Relaxed point defects in NaCuCSO7 (P21)

Each is one defect in a periodic cell, named by the atoms that it adds and removes. Nearby atoms may have rearranged, and its site needn't be the most stable one. Unless it was free, the lattice is the bulk crystal's, which may come from another functional.

One Cu vacancy (C8Cu7Na8O56S8, charge -1, atomic moments summing to 1.8 μB), loosely relaxed in r2SCAN+rVV10:
87
Lattice="-0.2045 7.1387 8.5788 0.2045 7.1387 -8.5788 -9.6346 7.1387 -0.1036" pbc="T T T"
O -2.657 8.901 -8.164
S -1.185 8.78 -7.841
Cu -5.611 12.292 -7.331
O -0.984 7.488 -7.183
O -5.285 10.097 -7.089
Na -8.463 14.011 -6.601
O -6.978 12.188 -6.078
O -0.164 4.98 -5.587
O -4.924 12.443 -5.582
O -7.696 15.412 -5.197
C -6.118 12.24 -5.077
O -3.014 8.609 -4.742
C -8.149 15.93 -4.135
O -9.359 16.291 -4.021
O -1.506 11.926 -3.867
O -6.396 12.089 -3.901
O -1.605 4.884 -3.847
C -3.296 8.744 -3.563
O -4.509 8.797 -3.052
O -7.376 16.124 -3.14
O -7.233 8.65 -2.632
O -2.443 8.833 -2.566
Na -0.725 10.325 -2.286
Na -0.973 3.558 -2.161
Na -6.082 10.706 -2.183
O -8.494 13.483 -1.829
O -3.378 6.441 -1.571
O -8.448 18.285 -1.589
O -3.996 11.292 -1.521
O -3.251 13.609 -1.488
O -8.465 11.105 -1.36
Cu -8.586 8.635 -1.337
Cu -3.816 8.774 -1.311
Cu -3.8 15.935 -1.235
S -8.234 12.471 -0.865
S -3.425 5.252 -0.765
S -3.377 12.368 -0.77
S -8.226 19.454 -0.785
O -5.575 8.874 -0.656
O -0.71 1.67 -0.596
O -5.549 15.943 -0.561
O -0.73 8.782 -0.505
O -2.011 4.818 -0.38
O -1.988 11.861 -0.371
O -6.767 12.556 -0.441
O -7.713 8.558 0.336
O -3.013 8.828 0.377
O -9.008 12.688 0.409
O -4.119 5.56 0.535
O -4.106 12.602 0.524
O -8.964 19.379 0.52
S -1.515 8.738 0.692
S -6.252 8.813 0.683
O -7.501 16.07 0.765
S -6.063 16.038 0.865
Cu -1.063 5.075 1.246
Cu -5.873 12.407 1.204
Cu -1.092 11.984 1.268
O -5.795 7.665 1.448
O -6.1 10.07 1.371
O -0.964 2.75 1.547
O -1.356 7.478 1.454
O -1.205 9.824 1.624
O -5.596 14.857 1.612
Na -8.664 14.446 1.971
Na -3.508 14.237 2.214
Na -3.657 7.165 2.252
O -7.243 12.481 2.472
O -2.399 4.94 2.557
O -2.45 12.125 2.567
O -5.173 12.345 2.941
O -0.329 5.185 2.961
C -1.497 4.952 3.523
C -1.564 12.087 3.538
C -6.379 12.338 3.464
O -8.084 15.639 3.784
O -3.32 8.672 3.881
O -6.653 12.206 4.644
C -8.324 15.757 4.973
C -3.559 8.79 5.074
O -9.516 15.87 5.519
O -4.748 8.753 5.634
O -2.668 8.949 6.029
Na -6.366 10.606 6.343
O -8.735 13.546 7.114
O -4.248 11.253 7.157
O -6.956 12.309 8.19

One Cu vacancy (C8Cu7Na8O56S8, charge -2, atomic moments summing to 0.9 μB), loosely relaxed in r2SCAN+rVV10:
87
Lattice="-0.2045 7.1387 8.5788 0.2045 7.1387 -8.5788 -9.6346 7.1387 -0.1036" pbc="T T T"
O -2.628 9.067 -8.22
Cu -5.669 12.338 -7.362
O -1.151 7.532 -7.113
O -5.255 10.131 -7.149
Na -8.576 14.178 -6.441
O -7.067 12.14 -6.181
O -0.136 5.022 -5.618
O -5.044 12.442 -5.586
C -6.243 12.141 -5.145
O -3.048 8.645 -4.688
O -7.144 14.781 -4.743
O -9.206 15.443 -4.44
C -7.971 15.508 -4.113
O -6.557 11.865 -4.002
O -1.542 4.795 -3.861
O -1.363 11.508 -3.93
C -3.314 8.825 -3.51
O -7.605 16.307 -3.205
O -4.52 8.907 -2.987
O -7.204 8.706 -2.59
O -2.444 8.926 -2.531
Na -0.281 9.736 -2.443
Na -0.974 3.567 -2.094
Na -6.096 10.794 -2.148
O -8.484 13.438 -1.908
O -3.993 11.422 -1.591
O -3.444 6.547 -1.511
O -4.072 4.207 -1.434
O -3.27 13.723 -1.365
O -8.538 18.241 -1.371
Cu -8.584 8.585 -1.338
Cu -3.806 8.919 -1.253
Cu -3.818 16.01 -1.255
O -8.516 11.118 -1.223
S -8.257 12.517 -0.846
S -8.27 19.543 -0.826
S -3.463 5.331 -0.742
S -3.388 12.429 -0.741
O -0.719 1.456 -0.622
O -5.559 9.182 -0.553
O -5.552 15.95 -0.601
O -0.743 8.509 -0.53
O -2.037 4.909 -0.387
O -2.014 11.905 -0.362
O -6.793 12.622 -0.43
O -7.684 8.359 0.295
O -2.965 8.98 0.4
O -9.055 12.865 0.381
O -9.057 19.784 0.433
O -4.139 5.58 0.576
O -4.13 12.539 0.564
S -1.4 1.64 0.706
S -1.476 8.704 0.688
S -6.303 8.883 0.719
O -7.457 16.045 0.763
S -6.013 16.055 0.866
Cu -1.077 5.154 1.24
Cu -1.078 12.042 1.248
Cu -5.905 12.519 1.223
O -0.817 2.748 1.41
O -5.683 7.791 1.434
O -1.474 7.484 1.533
O -0.984 9.816 1.489
O -6.468 10.1 1.471
O -5.527 14.861 1.568
Na -8.708 14.59 1.999
Na -3.681 7.143 2.326
Na -3.537 14.191 2.323
O -7.271 12.611 2.495
O -2.371 4.812 2.566
O -2.427 12.031 2.563
O -0.303 5.125 2.933
O -5.208 12.373 2.957
C -1.432 4.737 3.493
C -1.524 12.033 3.521
C -6.416 12.387 3.479
O -8.002 15.757 3.807
O -3.343 8.769 3.857
O -6.693 12.202 4.652
C -8.272 15.845 4.992
C -3.579 8.883 5.051
O -9.478 15.94 5.511
O -4.771 8.834 5.609
O -2.686 9.036 6.005
Na -6.426 10.604 6.379
O -8.708 13.485 6.827
O -7.004 12.461 8.153

Na in place of one Cu atom (C8Cu7Na9O56S8, charge -2), loosely relaxed in r2SCAN+rVV10:
88
Lattice="-0.2045 7.1387 8.5788 0.2045 7.1387 -8.5788 -9.6346 7.1387 -0.1036" pbc="T T T"
S -1.216 8.779 -7.848
Cu -5.605 12.232 -7.346
O -0.946 7.519 -7.16
O -5.392 9.999 -7.081
Na -8.374 14.058 -6.55
O -6.968 12.191 -6.062
O -0.103 5.066 -5.556
O -4.896 12.37 -5.598
O -8.159 15.769 -5.311
C -6.088 12.203 -5.081
O -3.013 8.527 -4.709
C -8.262 16.167 -4.119
O -6.349 12.06 -3.895
O -1.557 12.094 -3.881
O -1.509 4.948 -3.793
O -9.403 16.37 -3.585
C -3.288 8.667 -3.528
O -7.218 16.341 -3.397
O -4.499 8.753 -3.018
O -7.22 8.68 -2.631
O -2.43 8.738 -2.532
Na -1.069 3.473 -2.183
Na -1.024 10.62 -2.214
Na -5.97 10.653 -2.216
O -8.3 13.565 -1.703
O -3.51 6.404 -1.611
O -8.57 11.168 -1.515
O -3.821 11.167 -1.543
O -8.492 18.214 -1.528
O -3.569 13.563 -1.431
Na -8.347 15.807 -1.429
Cu -8.598 8.613 -1.346
Cu -3.817 8.704 -1.274
Cu -3.846 15.876 -1.26
S -8.177 12.413 -0.857
S -3.404 5.228 -0.792
S -8.205 19.432 -0.796
S -3.395 12.311 -0.746
O -0.732 1.671 -0.599
O -5.571 8.896 -0.599
O -5.624 15.98 -0.631
O -0.776 8.937 -0.478
O -1.948 4.961 -0.439
O -1.931 12.092 -0.405
O -6.722 12.244 -0.443
O -7.731 8.561 0.337
O -3.03 8.703 0.417
O -8.941 12.604 0.417
O -2.897 15.942 0.401
O -4.091 5.451 0.518
O -8.925 19.459 0.513
O -4.076 12.323 0.587
S -6.278 8.789 0.724
O -7.548 15.898 0.724
S -1.528 8.798 0.752
S -6.09 15.952 0.833
Cu -1.037 5.098 1.232
Cu -5.852 12.314 1.241
Cu -1.06 12.101 1.296
O -1.066 2.795 1.507
O -1.232 7.541 1.461
O -5.849 7.607 1.456
O -6.137 10.009 1.467
O -5.581 14.727 1.454
O -1.356 9.924 1.648
Na -8.654 14.353 2.091
Na -3.669 7.106 2.188
Na -3.536 14.229 2.19
O -2.394 5.052 2.527
O -7.227 12.491 2.508
O -2.401 12.261 2.64
O -0.322 5.203 2.965
O -5.157 12.35 2.986
C -1.512 5.06 3.505
C -6.362 12.415 3.499
C -1.495 12.183 3.584
O -8.032 15.69 3.778
O -3.325 8.52 3.863
O -6.635 12.392 4.69
C -8.3 15.785 4.966
C -3.571 8.67 5.051
O -9.507 15.858 5.482
O -4.77 8.732 5.589
O -2.683 8.78 6.015
Na -6.208 10.738 6.221
O -8.696 13.482 7.022
O -4.104 11.169 7.12
O -6.933 12.254 8.144

Na in place of one Cu atom (C8Cu7Na9O56S8, charge -1, atomic moments summing to 0.9 μB), loosely relaxed in r2SCAN+rVV10:
88
Lattice="-0.2045 7.1387 8.5788 0.2045 7.1387 -8.5788 -9.6346 7.1387 -0.1036" pbc="T T T"
S -1.199 8.782 -7.846
Cu -5.607 12.224 -7.349
O -0.943 7.517 -7.164
O -5.37 10.006 -7.082
Na -8.357 14.052 -6.579
O -6.965 12.173 -6.077
O -0.111 5.055 -5.577
O -4.897 12.358 -5.617
O -8.154 15.784 -5.333
C -6.087 12.191 -5.092
O -3.009 8.547 -4.7
C -8.271 16.18 -4.143
O -6.348 12.057 -3.908
O -1.557 12.085 -3.889
O -1.517 4.942 -3.812
O -9.417 16.379 -3.628
C -3.292 8.679 -3.522
O -7.243 16.354 -3.41
O -4.505 8.758 -3.014
O -7.225 8.656 -2.602
O -2.437 8.749 -2.523
Na -1.073 3.488 -2.171
Na -1.036 10.625 -2.202
Na -5.967 10.658 -2.215
O -8.307 13.547 -1.713
O -3.496 6.41 -1.6
O -8.562 11.153 -1.498
O -3.818 11.18 -1.544
O -8.488 18.196 -1.517
O -3.547 13.575 -1.41
Na -8.343 15.781 -1.401
Cu -8.6 8.612 -1.343
Cu -3.823 8.712 -1.271
Cu -3.837 15.879 -1.258
S -8.181 12.406 -0.852
S -3.409 5.229 -0.787
S -8.217 19.422 -0.795
S -3.399 12.315 -0.736
O -0.718 1.669 -0.603
O -5.575 8.904 -0.594
O -5.605 15.981 -0.628
O -0.778 8.931 -0.485
O -1.958 4.943 -0.419
O -1.932 12.079 -0.383
O -6.724 12.258 -0.433
O -7.747 8.546 0.324
O -3.032 8.735 0.415
O -8.947 12.609 0.421
O -2.878 15.966 0.392
O -4.107 5.459 0.52
O -8.936 19.449 0.519
O -4.086 12.322 0.593
S -6.291 8.79 0.72
S -1.526 8.795 0.748
O -7.527 15.906 0.727
S -6.07 15.956 0.84
Cu -1.038 5.101 1.233
Cu -5.857 12.323 1.243
Cu -1.063 12.093 1.294
O -1.25 7.529 1.449
O -1.04 2.792 1.512
O -5.869 7.609 1.458
O -6.174 10.012 1.466
O -5.563 14.731 1.462
O -1.328 9.915 1.649
Na -8.66 14.382 2.079
Na -3.669 7.132 2.161
Na -3.51 14.266 2.188
O -2.395 5.041 2.52
O -7.229 12.493 2.501
O -2.402 12.245 2.617
O -0.324 5.196 2.958
O -5.161 12.348 2.975
C -1.514 5.051 3.5
C -6.366 12.413 3.494
C -1.503 12.172 3.569
O -8.027 15.681 3.799
O -3.312 8.519 3.874
O -6.637 12.385 4.684
C -8.297 15.77 4.984
C -3.559 8.666 5.06
O -9.502 15.848 5.506
O -4.758 8.723 5.599
O -2.675 8.781 6.028
Na -6.202 10.749 6.231
O -8.718 13.466 7.019
O -4.115 11.175 7.125
O -6.945 12.271 8.157

Cu in place of one S atom (C8Cu9Na8O56S7, charge -1, atomic moments summing to 1.9 μB), loosely relaxed in r2SCAN+rVV10:
88
Lattice="-0.2045 7.1387 8.5788 0.2045 7.1387 -8.5788 -9.6346 7.1387 -0.1036" pbc="T T T"
Cu -5.55 12.238 -7.484
O -0.805 7.64 -7.221
Na -8.345 14.129 -6.667
O -7 12.246 -6.292
O -4.957 12.338 -5.699
O -0.211 5.211 -5.545
C -6.186 12.209 -5.251
O -7.91 15.431 -4.912
O -2.963 8.592 -4.737
O -6.521 12.058 -4.086
O -1.635 5.08 -3.796
O -1.531 12.167 -3.832
C -8.128 15.657 -3.72
C -3.244 8.719 -3.557
O -9.302 15.881 -3.191
O -4.454 8.789 -3.048
O -7.19 15.688 -2.803
O -7.245 8.693 -2.71
O -2.387 8.793 -2.556
Na -1.063 3.568 -2.262
Na -6.031 10.7 -2.347
Na -0.994 10.69 -2.214
O -8.512 11.292 -1.67
O -8.265 17.833 -1.696
O -3.556 6.409 -1.625
O -3.595 13.543 -1.598
O -3.721 4.005 -1.476
O -3.929 11.16 -1.451
O -8.593 13.704 -1.449
Cu -8.506 15.949 -1.376
Cu -8.612 8.607 -1.334
Cu -3.773 8.728 -1.309
Cu -3.757 15.827 -1.284
Cu -8.204 19.422 -0.896
S -3.334 5.244 -0.817
S -8.241 12.448 -0.818
S -3.458 12.366 -0.786
O -5.539 8.876 -0.674
O -5.518 15.901 -0.641
O -0.713 2.07 -0.48
O -0.694 9.099 -0.496
O -6.765 12.405 -0.467
O -1.862 5.123 -0.44
O -2.005 12.147 -0.409
O -7.674 8.802 0.348
O -2.904 8.611 0.352
O -7.633 15.829 0.397
O -2.918 15.832 0.389
O -3.999 5.388 0.523
O -8.921 12.318 0.507
O -4.145 12.564 0.535
O -9.152 19.131 0.602
S -6.199 8.839 0.675
S -6.168 15.915 0.719
S -1.451 1.76 0.771
S -1.442 8.823 0.755
Cu -5.879 12.327 1.219
Cu -1.047 5.136 1.274
Cu -1.164 12.189 1.309
O -5.851 7.618 1.385
O -1.002 7.572 1.368
O -5.899 10.032 1.428
O -5.824 17.117 1.43
O -5.82 14.717 1.481
O -1.369 2.88 1.674
O -1.381 9.934 1.667
Na -8.511 14.3 2.072
Na -3.731 7.154 2.184
Na -3.673 14.326 2.182
O -7.248 12.323 2.497
O -2.397 5.245 2.589
O -2.507 12.383 2.622
O -0.32 5.206 2.994
O -5.182 12.325 2.959
C -6.38 12.247 3.486
C -1.509 5.156 3.553
C -1.612 12.319 3.584
O -8.13 15.733 3.72
O -3.147 8.496 3.87
O -6.646 12.11 4.671
C -8.361 15.824 4.923
C -3.427 8.646 5.048
O -9.552 15.913 5.463
O -4.636 8.749 5.552
O -2.572 8.717 6.049
Na -6.125 10.572 6.273
O -9.048 13.882 7.411
O -6.622 12.18 7.997

Cu in place of one S atom (C8Cu9Na8O56S7, charge -2, atomic moments summing to 0.9 μB), loosely relaxed in r2SCAN+rVV10:
88
Lattice="-0.2045 7.1387 8.5788 0.2045 7.1387 -8.5788 -9.6346 7.1387 -0.1036" pbc="T T T"
Cu -5.538 12.251 -7.457
O -0.858 7.619 -7.183
Na -8.342 14.118 -6.663
O -6.979 12.249 -6.261
O -4.933 12.366 -5.667
O -0.203 5.183 -5.537
C -6.162 12.227 -5.222
O -7.936 15.468 -4.968
O -2.957 8.586 -4.727
O -6.5 12.079 -4.056
O -1.634 5.028 -3.8
O -1.521 12.096 -3.829
C -8.123 15.682 -3.765
C -3.251 8.716 -3.55
O -9.296 15.885 -3.219
O -4.466 8.787 -3.055
O -7.157 15.714 -2.878
O -7.251 8.78 -2.776
O -2.403 8.79 -2.542
Na -1.029 3.534 -2.259
Na -6.052 10.7 -2.341
Na -0.978 10.614 -2.203
O -8.532 11.365 -1.651
O -8.344 17.808 -1.685
O -3.521 6.4 -1.636
O -3.538 13.53 -1.608
O -3.749 4.005 -1.46
O -8.563 13.775 -1.461
Cu -8.588 8.584 -1.351
O -3.967 11.164 -1.426
Cu -8.468 15.931 -1.385
Cu -3.801 8.725 -1.306
Cu -3.761 15.831 -1.273
Cu -8.217 19.414 -0.956
S -3.333 5.239 -0.813
S -3.446 12.36 -0.779
S -8.241 12.519 -0.815
O -5.565 8.833 -0.69
O -5.522 15.852 -0.638
O -0.714 1.998 -0.477
O -0.723 9.016 -0.475
O -6.767 12.453 -0.468
O -1.859 5.081 -0.44
O -2.007 12.085 -0.405
O -2.961 8.609 0.363
O -7.664 8.81 0.386
O -7.612 15.838 0.435
O -2.934 15.855 0.407
O -3.991 5.416 0.522
O -8.925 12.418 0.511
O -4.14 12.604 0.532
O -9.115 19.224 0.602
S -6.193 8.85 0.685
S -6.147 15.908 0.74
S -1.456 1.741 0.777
S -1.489 8.799 0.762
Cu -5.877 12.35 1.219
Cu -1.051 5.134 1.277
Cu -1.142 12.183 1.311
O -1.097 7.548 1.42
O -5.826 7.654 1.426
O -5.848 10.066 1.382
O -5.761 17.109 1.427
O -5.801 14.716 1.513
O -1.333 2.87 1.663
O -1.413 9.918 1.663
Na -8.559 14.341 2.086
Na -3.71 7.143 2.191
Na -3.64 14.305 2.192
O -7.248 12.336 2.494
O -2.406 5.187 2.601
O -2.505 12.343 2.622
O -0.323 5.192 2.997
O -5.182 12.318 2.964
C -6.382 12.236 3.483
C -1.51 5.105 3.556
C -1.608 12.276 3.579
O -8.155 15.815 3.662
O -3.147 8.483 3.883
O -6.652 12.078 4.663
C -8.383 15.898 4.871
C -3.428 8.644 5.059
O -9.578 15.956 5.411
O -4.637 8.742 5.562
O -2.575 8.731 6.06
Na -6.171 10.566 6.308
O -8.98 13.884 7.24
O -6.635 12.171 8.044
